Relaxed surfaces of CsLi3Pt8Al16 (R-3m)

Miller indices refer to the conventional cell with roughly a = 4.2 Å, c = 92.7 Å. A slab's termination, or an adsorbate's site, needn't be the most stable one. Unless it was free, the lattice is the bulk crystal's, which may come from another functional.

A (0001) slab (32 Al, 2 Cs, 6 Li and 16 Pt atoms), relaxed in r2SCAN:
56
Lattice="4.2584 0 0 0 7.3758 0 0 0 47.1075" pbc="T T F"
Cs 0 0.126 8.489
Al 0 4.884 11.133
Al 2.129 1.256 11.262
Pt 2.129 6.148 11.605
Pt 0 2.456 11.702
Al 2.129 3.717 12.486
Al 0 7.345 12.485
Al 2.129 6.147 14.105
Al 0 2.458 14.152
Pt 2.129 3.688 15.078
Pt 0 7.371 15.067
Al 2.129 1.224 15.733
Al 0 4.916 15.718
Li 2.129 6.14 16.74
Li 0 2.457 16.757
Al 0 7.372 17.747
Al 2.129 3.682 17.76
Pt 2.129 1.225 18.385
Pt 0 4.914 18.378
Al 0 2.452 19.377
Al 2.129 6.146 19.374
Al 2.129 1.225 20.919
Al 0 4.912 20.914
Pt 0 2.458 21.904
Pt 2.129 6.144 21.902
Al 0 -0.001 22.535
Al 2.129 3.688 22.535
Li 2.129 1.229 23.554
Li 0 4.917 23.554
Al 0 2.459 24.572
Al 2.129 6.146 24.573
Pt 0 0.001 25.203
Pt 2.129 3.69 25.206
Al 2.129 1.233 26.188
Al 0 4.922 26.193
Al 0 0.006 27.73
Al 2.129 3.689 27.734
Pt 2.129 1.234 28.722
Pt 0 4.92 28.73
Al 2.129 6.152 29.347
Al 0 2.463 29.36
Li 0 0.002 30.351
Li 2.129 3.695 30.368
Al 2.129 1.235 31.375
Al 0 4.919 31.389
Pt 0 2.464 32.041
Pt 2.129 6.146 32.029
Al 0 0.001 32.955
Al 2.129 3.687 33.003
Al 0 2.49 34.622
Al 2.129 6.117 34.621
Pt 0 0.003 35.405
Pt 2.129 3.686 35.502
Al 2.129 1.203 35.845
Al 0 4.95 35.974
Cs 0 2.333 38.618

A (01-15) slab (48 Al, 3 Cs, 9 Li and 24 Pt atoms), relaxed in r2SCAN with the first 39 atoms held:
84
Lattice="4.2584 0 0 2.1292 31.3362 0 0 0 29.6122" pbc="T T F"
Al 2.129 22.142 12.437
Pt 4.258 3.859 12.541
Al 2.129 9.825 12.48
Al 4.258 18.341 12.93
Pt 2.129 24.57 12.922
Li 2.129 12.413 12.998
Pt 2.129 0.256 13.074
Al 4.258 6.485 13.066
Al 2.129 15.001 13.516
Pt 4.258 20.967 13.455
Al 2.129 2.684 13.559
Al 4.258 11.174 14.004
Pt 2.129 17.487 14.013
Al 4.258 23.502 13.963
Li 2.129 5.253 14.073
Al 2.129 30.905 14.19
Pt 4.258 13.793 14.528
Al 2.129 20.092 14.534
Al 2.129 7.833 14.589
Cs 4.258 27.719 14.806
Al 4.258 16.269 15.023
Al 4.258 4.011 15.078
Pt 2.129 10.31 15.085
Al 2.129 24.534 15.423
Li 4.258 18.849 15.539
Al 2.129 0.6 15.65
Pt 4.258 6.615 15.599
Al 2.129 12.928 15.608
Al 4.258 9.102 16.097
Al 4.258 21.419 16.053
Pt 2.129 3.135 16.157
Al 2.129 17.618 16.546
Pt 4.258 23.846 16.539
Li 4.258 11.69 16.614
Al 2.129 5.762 16.682
Pt 2.129 30.869 16.69
Al 4.258 14.277 17.132
Pt 2.129 20.244 17.072
Al 4.258 1.96 17.175
Al 2.129 25.784 8.219
Al 4.258 22.868 9.133
Pt 4.258 25.292 9.3
Al 2.129 19.231 9.471
Pt 2.129 21.738 9.943
Al 4.258 15.697 10.278
Li 4.258 5.926 10.355
Pt 4.258 18.198 10.445
Al 2.129 24.245 10.425
Al 2.129 12.006 10.526
Cs 2.129 28.766 10.64
Al 4.258 20.712 10.821
Pt 2.129 14.54 11.037
Al 4.258 8.538 11.231
Al 2.129 17.041 11.363
Pt 4.258 10.998 11.523
Al 2.129 4.766 11.572
Al 4.258 25.374 11.798
Al 4.258 13.502 11.862
Pt 2.129 7.32 11.962
Li 2.129 19.593 12.026
Al 4.258 1.402 12.196
Al 2.129 22.699 17.417
Li 4.258 4.527 17.587
Al 2.129 10.515 17.628
Pt 4.258 16.769 17.646
Al 4.258 30.073 17.821
Al 4.258 19.331 18.034
Pt 2.129 13.071 18.094
Al 4.258 7.117 18.217
Al 2.129 15.534 18.377
Pt 4.258 9.623 18.711
Al 2.129 3.409 18.789
Cs 2.129 26.688 18.968
Al 4.258 12.181 19.108
Pt 2.129 5.922 19.158
Li 2.129 18.155 19.242
Al 2.129 31.207 19.188
Al 2.129 8.403 19.431
Pt 4.258 2.383 19.665
Al 4.258 4.909 20.135
Li 2.129 11.007 20.336
Pt 4.258 30.169 20.319
Al 2.129 1.257 20.483
Al 2.129 29.676 21.4

A (0 1 -1 11) slab (64 Al, 4 Cs, 12 Li and 32 Pt atoms), relaxed in r2SCAN with the first 43 atoms held:
112
Lattice="4.2584 0 0 2.1292 33.5712 0 0 0 29.8375" pbc="T T F"
Pt 2.129 4.817 12.607
Al 2.129 16.973 12.584
Al 4.258 20.361 12.732
Pt 4.258 8.335 12.812
Pt 2.129 12.054 13.106
Al 2.129 24.179 13.069
Al 4.258 27.357 13.124
Cs 2.129 30.6 13.209
Al 2.129 0.273 13.293
Al 4.258 3.45 13.348
Pt 4.258 15.575 13.312
Pt 2.129 19.294 13.606
Al 2.129 7.269 13.686
Al 4.258 10.656 13.834
Pt 4.258 22.812 13.811
Pt 2.129 26.445 14.066
Al 2.129 14.498 14.181
Al 4.258 17.887 14.329
Li 4.258 5.849 14.404
Al 2.129 21.725 14.675
Al 4.258 0.965 14.941
Li 4.258 13.072 14.897
Al 4.258 25.179 14.852
Al 2.129 4.419 15.118
Li 4.258 20.295 15.389
Al 4.258 8.257 15.464
Al 2.129 11.646 15.612
Pt 4.258 33.27 15.727
Pt 4.258 3.332 15.982
Al 4.258 15.488 15.96
Al 2.129 18.875 16.107
Pt 2.129 6.85 16.188
Al 4.258 22.694 16.445
Pt 4.258 10.569 16.481
Al 2.129 25.871 16.5
Cs 4.258 29.115 16.584
Al 2.129 1.965 16.724
Pt 2.129 14.09 16.687
Al 2.129 32.359 16.669
Pt 4.258 17.809 16.981
Al 4.258 5.783 17.061
Al 2.129 9.171 17.209
Pt 2.129 21.327 17.186
Al 4.258 3.873 8.463
Li 4.258 23.243 8.533
Al 2.129 7.467 8.555
Pt 2.129 2.643 9.086
Al 4.258 11.079 9.05
Al 2.129 14.699 9.058
Cs 4.258 32.075 9.199
Pt 4.258 6.239 9.278
Al 4.258 18.365 9.541
Al 2.129 21.836 9.493
Pt 2.129 9.804 9.575
Pt 4.258 13.48 9.781
Al 2.129 28.71 9.839
Al 4.258 1.581 9.907
Al 2.129 4.948 9.949
Al 4.258 25.603 9.935
Pt 2.129 17.055 10.056
Al 4.258 8.609 10.192
Pt 4.258 20.76 10.262
Al 2.129 12.174 10.44
Pt 2.129 24.255 10.394
Al 4.258 15.866 10.688
Pt 4.258 27.904 10.717
Al 2.129 19.41 10.962
Li 2.129 7.318 11.13
Al 4.258 23.159 11.284
Al 2.129 26.577 11.518
Al 2.129 2.455 11.582
Li 2.129 14.553 11.625
Al 4.258 5.888 11.752
Al 2.129 9.74 12.11
Li 2.129 21.771 12.095
Al 4.258 13.135 12.257
Pt 4.258 1.18 12.352
Pt 4.258 24.965 17.444
Al 4.258 13.011 17.559
Li 2.129 4.386 17.702
Al 2.129 16.398 17.69
Al 4.258 20.254 18.042
Li 2.129 11.584 18.185
Al 2.129 23.686 18.211
Al 4.258 33.14 18.275
Al 4.258 2.983 18.505
Li 2.129 18.814 18.667
Al 2.129 6.773 18.823
Al 4.258 10.22 19
Pt 2.129 31.815 19.078
Al 2.129 13.949 19.323
Pt 2.129 1.889 19.396
Pt 4.258 5.379 19.522
Al 4.258 17.506 19.602
Al 2.129 21.18 19.843
Al 4.258 0.546 19.863
Pt 2.129 9.099 19.867
Al 4.258 24.541 19.885
Pt 4.258 12.616 20.041
Al 4.258 31.009 19.959
Pt 2.129 16.31 20.223
Al 2.129 4.322 20.305
Al 4.258 7.738 20.312
Pt 4.258 19.886 20.513
Cs 2.129 27.628 20.553
Al 4.258 15.016 20.74
Pt 2.129 23.482 20.71
Al 2.129 11.505 20.782
Al 2.129 18.658 21.24
Li 4.258 2.911 21.255
Al 4.258 22.251 21.335
Li 4.258 10.098 21.745

A (11-20) slab (80 Al, 5 Cs, 15 Li and 40 Pt atoms), relaxed in r2SCAN:
140
Lattice="7.3758 0 0 2.4586 30.7275 0 0 0 24.8968" pbc="T T F"
Cs 0 0 7.176
Li 2.426 8.568 7.794
Li 4.917 15.364 7.817
Li 7.408 22.16 7.794
Al 4.854 3.451 8.078
Al 4.981 27.276 8.078
Al 7.405 4.356 8.232
Al 4.986 7.607 8.223
Al 7.219 9.458 8.232
Al 7.486 14.433 8.24
Al 2.349 16.295 8.24
Al 2.615 21.27 8.232
Al 4.849 23.12 8.223
Al 2.429 26.372 8.232
Pt 2.417 3.488 8.328
Al 2.38 5.895 8.338
Pt 7.412 6.893 8.309
Pt 4.805 10.158 8.331
Pt 2.533 13.741 8.334
Pt 7.302 16.986 8.334
Pt 5.029 20.57 8.331
Pt 2.422 23.834 8.309
Al 7.455 24.833 8.338
Pt 7.418 27.239 8.328
Al 2.491 11.238 8.365
Al 4.852 12.665 8.36
Al 4.982 18.063 8.36
Al 7.344 19.489 8.365
Cs 3.688 0 9.893
Al 1.148 2.895 10.332
Pt 6.083 3.42 10.312
Al 6.137 5.9 10.304
Pt 3.682 6.834 10.325
Al 1.23 7.574 10.343
Al 3.613 9.454 10.336
Pt 1.176 10.184 10.322
Al 6.119 11.144 10.327
Al 1.216 12.734 10.322
Pt 6.165 13.685 10.332
Al 3.728 14.428 10.347
Al 6.106 16.299 10.347
Pt 3.669 17.043 10.332
Al 8.619 17.994 10.322
Al 3.715 19.584 10.327
Pt 8.658 20.544 10.322
Al 6.221 21.273 10.336
Al 8.604 23.154 10.343
Pt 6.152 23.893 10.325
Al 3.697 24.827 10.304
Pt 3.751 27.308 10.312
Al 8.687 27.832 10.332
Al 3.629 4.259 10.401
Li 6.111 8.514 10.427
Li 1.229 15.364 10.432
Li 3.723 22.213 10.427
Al 6.205 26.469 10.401
Cs 0 0 12.448
Al 4.88 2.869 12.448
Pt 2.407 3.382 12.448
Al 7.323 4.248 12.448
Al 2.402 5.879 12.448
Pt 7.35 6.832 12.448
Al 4.887 7.464 12.448
Li 2.433 8.527 12.448
Al 7.358 9.531 12.448
Pt 4.88 10.145 12.448
Al 2.445 11.176 12.448
Al 4.892 12.696 12.448
Pt 2.458 13.711 12.448
Al 7.37 14.334 12.448
Li 4.917 15.364 12.448
Al 2.464 16.393 12.448
Pt 7.376 17.016 12.448
Al 4.943 18.031 12.448
Al 7.389 19.552 12.448
Pt 4.955 20.583 12.448
Al 2.477 21.197 12.448
Li 7.401 22.2 12.448
Al 4.948 23.264 12.448
Pt 2.484 23.895 12.448
Al 7.433 24.849 12.448
Al 2.511 26.48 12.448
Pt 7.428 27.345 12.448
Al 4.954 27.858 12.448
Al 3.629 4.259 14.496
Li 6.111 8.514 14.469
Al 3.728 14.428 14.55
Li 1.229 15.364 14.465
Al 6.106 16.299 14.55
Li 3.723 22.213 14.469
Al 6.205 26.469 14.496
Al 1.148 2.895 14.564
Pt 6.083 3.42 14.585
Al 6.137 5.9 14.592
Pt 3.682 6.834 14.572
Al 1.23 7.574 14.553
Al 3.613 9.454 14.56
Pt 1.176 10.184 14.575
Al 6.119 11.144 14.57
Al 1.216 12.734 14.575
Pt 6.165 13.685 14.565
Pt 3.669 17.043 14.565
Al 8.619 17.994 14.575
Al 3.715 19.584 14.57
Pt 8.658 20.544 14.575
Al 6.221 21.273 14.56
Al 8.604 23.154 14.553
Pt 6.152 23.893 14.572
Al 3.697 24.827 14.592
Pt 3.751 27.308 14.585
Al 8.687 27.832 14.564
Cs 3.688 0 15.004
Al 2.491 11.238 16.532
Al 4.852 12.665 16.536
Al 4.982 18.063 16.536
Al 7.344 19.489 16.532
Pt 2.417 3.488 16.569
Al 2.38 5.895 16.559
Pt 7.412 6.893 16.587
Pt 4.805 10.158 16.566
Pt 2.533 13.741 16.563
Pt 7.302 16.986 16.563
Pt 5.029 20.57 16.566
Pt 2.422 23.834 16.587
Al 7.455 24.833 16.559
Pt 7.418 27.239 16.569
Al 7.405 4.356 16.665
Al 4.986 7.607 16.674
Al 7.219 9.458 16.664
Al 7.486 14.433 16.657
Al 2.349 16.295 16.657
Al 2.615 21.27 16.664
Al 4.849 23.12 16.674
Al 2.429 26.372 16.665
Al 4.854 3.451 16.819
Al 4.981 27.276 16.819
Li 2.426 8.568 17.102
Li 4.917 15.364 17.08
Li 7.408 22.16 17.102
Cs 0 0 17.721

A (0 1 -1 11) slab (64 Al, 4 Cs, 12 Li and 32 Pt atoms), relaxed in r2SCAN with the first 51 atoms held:
112
Lattice="4.2584 0 0 2.1292 33.5712 0 0 0 30.867" pbc="T T F"
Li 2.129 9.897 12.551
Al 4.258 31.43 12.625
Al 4.258 1.248 12.774
Pt 2.129 22.872 12.888
Al 2.129 5.089 13.121
Pt 4.258 26.505 13.144
Al 4.258 8.477 13.269
Pt 2.129 30.023 13.349
Pt 2.129 0.171 13.643
Al 2.129 12.296 13.606
Al 4.258 15.473 13.661
Cs 2.129 18.717 13.746
Pt 4.258 3.691 13.849
Al 4.258 21.96 13.83
Al 2.129 25.138 13.885
Pt 2.129 7.41 14.142
Al 4.258 28.956 14.223
Pt 4.258 10.928 14.348
Al 2.129 32.344 14.371
Pt 2.129 14.561 14.603
Al 2.129 2.614 14.718
Al 4.258 6.003 14.866
Li 2.129 27.537 14.941
Al 2.129 9.841 15.212
Li 4.258 1.188 15.434
Al 4.258 13.295 15.389
Al 2.129 22.653 15.478
Al 4.258 26.106 15.655
Li 4.258 8.411 15.926
Al 2.129 29.944 16.001
Al 4.258 33.333 16.149
Pt 4.258 21.387 16.264
Al 4.258 3.604 16.497
Pt 2.129 25.019 16.519
Al 2.129 6.992 16.644
Pt 4.258 28.538 16.725
Al 4.258 10.81 16.982
Al 2.129 13.988 17.037
Pt 2.129 32.256 17.018
Cs 4.258 17.231 17.121
Pt 2.129 2.206 17.224
Al 2.129 20.475 17.206
Al 4.258 23.652 17.261
Pt 4.258 5.925 17.518
Al 2.129 27.471 17.598
Pt 2.129 9.443 17.723
Al 4.258 30.859 17.746
Pt 4.258 13.076 17.979
Al 4.258 1.129 18.094
Al 2.129 4.518 18.242
Li 4.258 26.051 18.316
Li 2.129 30.477 8.085
Al 2.129 25.616 9.001
Al 4.258 29.088 9.06
Al 2.129 32.809 9.536
Al 2.129 2.804 9.593
Pt 4.258 24.364 9.625
Cs 4.258 20.232 9.724
Pt 2.129 27.98 9.787
Al 2.129 10.05 10.027
Pt 4.258 31.483 9.98
Al 4.258 6.455 10.065
Pt 4.258 1.6 10.318
Al 2.129 16.859 10.357
Al 2.129 23.3 10.439
Al 4.258 13.697 10.511
Al 4.258 26.658 10.511
Pt 2.129 5.162 10.595
Pt 4.258 8.855 10.802
Al 2.129 30.35 10.828
Al 2.129 0.261 10.975
Pt 2.129 12.404 11.07
Al 4.258 3.975 11.226
Pt 4.258 16.025 11.239
Al 2.129 7.524 11.454
Al 4.258 11.239 11.711
Li 4.258 29.008 11.655
Al 2.129 14.756 12.054
Al 4.258 24.149 12.116
Li 2.129 2.658 12.159
Al 2.129 27.571 12.268
Al 4.258 8.371 18.601
Li 4.258 33.29 18.722
Al 2.129 11.795 18.75
Al 4.258 21.187 18.812
Li 2.129 6.927 19.217
Al 2.129 24.709 19.156
Al 4.258 28.463 19.392
Al 2.129 31.921 19.539
Pt 2.129 19.921 19.63
Pt 4.258 23.542 19.794
Al 2.129 2.104 19.861
Al 4.258 5.569 20.036
Pt 2.129 27.091 20.054
Al 2.129 9.272 20.356
Al 4.258 12.626 20.425
Al 2.129 22.249 20.355
Pt 4.258 30.8 20.397
Al 4.258 19.086 20.512
Pt 4.258 0.734 20.564
Al 4.258 25.917 20.84
Al 2.129 29.454 20.845
Pt 2.129 4.435 20.892
Pt 4.258 7.948 21.078
Cs 2.129 15.704 21.105
Pt 2.129 11.564 21.244
Al 4.258 3.098 21.336
Al 4.258 33.213 21.312
Al 2.129 6.833 21.814
Al 4.258 10.31 21.867
Li 2.129 31.811 22.278
Li 4.258 5.438 22.777

A (01-18) slab (48 Al, 3 Cs, 9 Li and 24 Pt atoms), relaxed in r2SCAN with the first 34 atoms held:
84
Lattice="4.2584 0 0 0 32.2629 0 0 0 27.4489" pbc="T T F"
Li 2.129 19.994 11.702
Al 0 32.125 11.713
Li 2.129 12.759 11.968
Cs 2.129 28.89 11.968
Li 2.129 5.524 12.234
Al 0 25.656 12.224
Al 2.129 22.49 12.501
Al 0 18.657 12.565
Al 0 11.416 12.829
Al 2.129 15.272 12.773
Al 2.129 8.03 13.036
Al 0 4.177 13.094
Al 2.129 0.723 13.279
Pt 2.129 24.848 13.256
Pt 0 21.208 13.382
Pt 2.129 17.688 13.546
Pt 0 13.958 13.643
Pt 2.129 10.435 13.806
Pt 0 6.706 13.903
Pt 2.129 3.186 14.067
Al 0 23.671 14.17
Pt 0 31.809 14.193
Al 0 16.364 14.413
Al 2.129 20.217 14.355
Al 2.129 12.978 14.62
Al 0 9.121 14.676
Al 0 1.904 14.948
Al 2.129 5.737 14.884
Li 0 18.87 15.215
Al 2.129 31.001 15.225
Li 0 11.635 15.481
Cs 0 27.766 15.481
Li 0 4.4 15.747
Al 2.129 24.532 15.736
Li 0 21.131 8.082
Cs 0 30.397 8.218
Al 2.129 26.789 8.866
Al 2.129 19.82 9.16
Al 0 23.629 9.249
Al 2.129 12.669 9.459
Al 0 16.355 9.606
Al 2.129 5.394 9.713
Pt 2.129 22.318 9.832
Pt 0 26.006 9.788
Al 0 1.876 9.943
Al 0 9.07 9.888
Pt 0 18.815 10.069
Pt 2.129 15.105 10.244
Pt 0 11.53 10.344
Pt 2.129 7.839 10.515
Pt 0 4.278 10.581
Pt 2.129 0.677 10.703
Al 2.129 24.749 10.691
Al 0 21.309 10.818
Al 2.129 17.539 10.884
Al 0 13.987 10.971
Al 2.129 10.289 11.119
Al 0 6.717 11.232
Al 2.129 3.037 11.414
Al 0 21.31 16.038
Al 2.129 17.644 16.205
Al 0 14.099 16.29
Al 2.129 10.345 16.361
Al 0 6.908 16.546
Al 2.129 3.117 16.617
Pt 0 23.652 16.685
Al 0 31.982 16.728
Pt 0 16.527 16.944
Pt 2.129 20.088 16.856
Pt 2.129 12.83 17.112
Pt 0 9.333 17.322
Pt 2.129 5.604 17.367
Al 2.129 22.5 17.473
Pt 0 2.13 17.632
Al 2.129 15.287 17.583
Al 0 18.95 17.745
Pt 2.129 30.769 17.698
Al 2.129 8.023 17.913
Al 0 11.823 18.01
Al 2.129 0.86 18.236
Al 0 4.635 18.297
Al 0 30.108 18.677
Li 2.129 10.517 19.099
Li 2.129 3.345 19.38

A (11-26) slab (80 Al, 5 Cs, 15 Li and 40 Pt atoms), relaxed in r2SCAN with the first 58 atoms held:
140
Lattice="7.3758 0 0 2.4586 31.0211 0 0 0 28.2098" pbc="T T F"
Li 1.229 14.341 11.996
Cs 2.459 29.852 11.996
Al 6.146 15.349 12.135
Pt 3.688 15.979 12.223
Al 4.917 1.805 12.408
Al 8.605 16.956 12.358
Pt 2.459 2.256 12.471
Al 7.376 3.091 12.586
Al 3.688 18.481 12.57
Pt 8.605 19.467 12.706
Al 2.459 4.708 12.81
Al 6.146 20.086 12.792
Pt 7.376 5.652 12.941
Li 3.688 21.087 12.931
Al 4.917 6.292 13.03
Al 8.605 22.098 13.071
Li 2.459 7.304 13.17
Pt 6.146 22.739 13.16
Al 7.376 8.304 13.309
Al 3.688 23.682 13.29
Pt 4.917 8.923 13.395
Al 2.459 9.91 13.531
Al 6.146 25.3 13.515
Pt 3.688 26.134 13.63
Al 4.917 11.435 13.743
Al 8.605 26.585 13.693
Pt 2.459 12.412 13.878
Al 7.376 13.042 13.965
Li 4.917 14.049 14.105
Cs 6.146 29.56 14.105
Al 2.459 15.057 14.245
Pt 7.376 15.686 14.332
Al 1.229 1.513 14.517
Al 4.917 16.663 14.467
Pt 6.146 1.964 14.58
Al 3.688 2.798 14.695
Al 7.376 18.188 14.679
Pt 4.917 19.175 14.815
Al 6.146 4.416 14.919
Al 2.459 19.794 14.901
Li 7.376 20.794 15.04
Pt 3.688 5.359 15.05
Al 1.229 6 15.139
Al 4.917 21.806 15.18
Li 6.146 7.012 15.279
Pt 2.459 22.447 15.269
Al 3.688 8.012 15.418
Al 7.376 23.39 15.399
Pt 1.229 8.631 15.504
Al 6.146 9.618 15.64
Al 2.459 25.008 15.624
Pt 7.376 25.842 15.739
Al 4.917 26.293 15.802
Al 1.229 11.143 15.852
Pt 6.146 12.12 15.987
Al 3.688 12.749 16.074
Li 1.229 13.757 16.214
Cs 2.459 29.267 16.214
Li 2.542 8.421 7.585
Cs 4.464 0.231 8.3
Al 4.977 4.386 8.386
Pt 2.653 3.267 8.454
Al 7.622 3.789 8.527
Al 2.383 5.694 8.583
Pt 7.227 6.235 8.797
Al 4.797 7.104 8.765
Al 7.333 8.836 9.081
Pt 4.841 9.544 9.289
Al 2.426 10.512 9.435
Li 4.919 14.695 9.557
Al 4.83 11.982 9.688
Pt 2.519 13.02 9.79
Al 7.478 13.717 9.762
Al 2.363 15.585 10.025
Pt 7.312 16.242 10.208
Al 1.283 2.066 10.271
Pt 6.199 2.682 10.347
Al 4.962 17.285 10.368
Li 7.374 21.406 10.478
Al 3.729 3.411 10.629
Al 7.332 18.708 10.578
Pt 4.975 19.756 10.707
Al 2.551 20.443 10.693
Al 6.17 5.085 10.813
Pt 3.696 5.945 10.875
Al 1.227 6.704 10.886
Al 4.834 22.317 10.942
Li 6.106 7.645 11.082
Pt 2.414 22.99 11.14
Al 3.608 8.537 11.159
Pt 1.181 9.251 11.335
Al 7.427 23.971 11.295
Al 6.141 10.215 11.416
Al 2.406 25.507 11.419
Al 4.932 26.577 11.435
Al 1.23 11.763 11.634
Pt 7.37 26.359 11.615
Pt 6.174 12.73 11.768
Al 3.72 13.401 11.889
Al 6.115 14.697 16.32
Pt 3.66 15.368 16.442
Pt 2.464 1.739 16.595
Al 8.605 16.335 16.576
Al 4.903 1.521 16.775
Al 7.428 2.592 16.791
Al 3.693 17.883 16.794
Al 2.407 4.128 16.915
Pt 8.653 18.848 16.875
Pt 7.42 5.108 17.07
Al 6.227 19.561 17.051
Li 3.728 20.454 17.127
Al 5 5.782 17.268
Al 8.607 21.394 17.324
Pt 6.138 22.154 17.335
Al 3.664 23.013 17.397
Al 7.283 7.655 17.517
Pt 4.859 8.342 17.502
Al 2.502 9.391 17.631
Al 6.105 24.687 17.58
Li 2.46 6.692 17.732
Al 4.872 10.813 17.842
Pt 3.635 25.416 17.863
Al 8.551 26.032 17.939
Pt 2.523 11.856 18.001
Al 7.471 12.513 18.185
Al 2.356 14.381 18.448
Pt 7.315 15.079 18.42
Al 5.004 16.117 18.522
Li 4.915 13.404 18.653
Al 7.408 17.587 18.775
Pt 4.994 18.555 18.92
Al 2.501 19.262 19.128
Al 5.038 20.994 19.445
Pt 2.608 21.863 19.412
Al 7.451 22.404 19.626
Al 2.213 24.31 19.683
Al 4.857 23.713 19.824
Pt 7.181 24.831 19.756
Cs 5.37 27.868 19.91
Li 7.292 19.677 20.625

A (11-23) slab (80 Al, 5 Cs, 15 Li and 40 Pt atoms), relaxed in r2SCAN with the first 52 atoms held:
140
Lattice="7.3758 0 0 -1.2293 30.8011 0 0 0 26.793" pbc="T T F"
Al 0 19.201 11.457
Pt 4.917 20.195 11.526
Al 2.459 20.818 11.569
Li 0 21.826 11.639
Al 4.917 22.845 11.71
Pt 2.459 23.49 11.755
Al 0 24.44 11.82
Al 2.459 26.069 11.933
Pt 0 26.91 11.992
Al 4.917 27.364 12.023
Cs 2.459 30.36 12.231
Al 1.229 2.554 12.438
Pt 6.146 3.008 12.47
Al 3.688 3.849 12.528
Al 6.146 5.478 12.641
Pt 3.688 6.428 12.707
Al 1.229 7.073 12.751
Li 6.146 8.092 12.822
Al 3.688 9.1 12.892
Pt 1.229 9.723 12.935
Al 6.146 10.717 13.004
Al 1.229 12.253 13.11
Pt 6.146 13.237 13.178
Al 3.688 13.871 13.222
Li 1.229 14.885 13.293
Al 6.146 15.9 13.363
Pt 3.688 16.534 13.407
Al 1.229 17.518 13.475
Al 3.688 19.054 13.582
Pt 1.229 20.048 13.65
Al 6.146 20.671 13.694
Li 3.688 21.679 13.763
Al 1.229 22.698 13.834
Pt 6.146 23.343 13.879
Al 3.688 24.293 13.945
Al 6.146 25.922 14.057
Pt 3.688 26.763 14.116
Al 1.229 27.217 14.147
Cs 6.146 30.212 14.355
Al 4.917 2.407 14.562
Pt 2.459 2.861 14.594
Al 0 3.701 14.652
Al 2.459 5.331 14.765
Pt 0 6.281 14.831
Al 4.917 6.926 14.875
Li 2.459 7.945 14.946
Al 0 8.953 15.016
Pt 4.917 9.576 15.059
Al 2.459 10.569 15.128
Al 4.917 12.105 15.234
Pt 2.459 13.089 15.303
Al 0 13.724 15.346
Li 6.148 8.497 8.044
Al 1.251 3.514 8.107
Pt 6.192 3.422 8.377
Al 3.799 4.258 8.352
Al 6.13 5.82 8.506
Al 1.326 7.478 8.524
Pt 3.768 6.777 8.569
Al 3.565 9.335 8.666
Li 1.225 15.207 8.652
Pt 1.138 10.008 8.813
Cs 5.959 30.346 8.799
Al 6.183 11.071 8.919
Al 1.176 12.499 9.015
Al 3.8 14.246 9.012
Pt 6.227 13.566 9.06
Al 6.028 16.117 9.14
Li 3.688 21.958 9.152
Pt 3.6 16.784 9.282
Al 1.273 17.843 9.37
Al 3.639 19.275 9.463
Pt 1.292 20.337 9.509
Al 6.248 21.021 9.455
Al 1.153 22.905 9.571
Pt 6.105 23.597 9.725
Al 3.734 24.573 9.798
Al 6.088 26.129 9.826
Al 1.235 27.157 9.767
Pt 3.68 26.974 9.959
Al 4.902 2.636 10.33
Pt 2.457 3.2 10.339
Al -0.011 4.007 10.489
Al 2.492 5.662 10.504
Pt 0.037 6.571 10.59
Al 4.955 7.302 10.648
Li 2.455 8.241 10.787
Al -0.052 9.182 10.772
Pt 4.884 9.896 10.821
Al 2.452 10.853 10.876
Al 4.916 12.43 10.983
Pt 2.487 13.379 11.062
Al 0.039 14.088 11.127
Li 4.914 15.033 11.268
Al 2.41 15.98 11.256
Pt -0.036 16.691 11.288
Al 4.907 17.655 11.342
Li 4.907 14.734 15.32
Al 2.412 15.685 15.456
Pt -0.035 16.372 15.53
Al 4.916 17.335 15.602
Al 0.006 18.905 15.709
Pt 4.951 19.871 15.772
Al 2.504 20.576 15.809
Li 0 21.521 15.803
Al 4.88 22.469 15.926
Pt 2.435 23.191 15.978
Al -0.025 24.107 16.084
Al 2.463 25.755 16.104
Pt 0.001 26.565 16.246
Al 4.926 27.118 16.264
Pt 6.157 2.792 16.626
Al 1.227 2.626 16.824
Al 3.746 3.636 16.762
Al 6.097 5.191 16.781
Pt 3.731 6.169 16.862
Al 1.31 6.859 17.011
Al 3.589 8.745 17.133
Pt 1.167 9.424 17.079
Al 6.188 10.479 17.131
Al 1.18 11.914 17.231
Pt 6.208 12.961 17.327
Li 6.146 7.802 17.396
Al 3.788 13.64 17.45
Pt 3.602 16.194 17.526
Al 6.025 15.508 17.577
Al 1.272 17.257 17.582
Cs 2.529 30.148 17.594
Al 3.649 18.683 17.669
Pt 1.317 19.743 17.776
Li 1.22 14.555 17.863
Al 6.271 20.417 17.933
Al 1.17 22.286 18.034
Pt 6.073 22.981 18.025
Al 3.692 23.928 18.098
Al 6.032 25.522 18.219
Pt 3.629 26.329 18.226
Li 3.699 21.276 18.352
Al 1.19 26.269 18.501
Cs -0.539 23.197 21.377
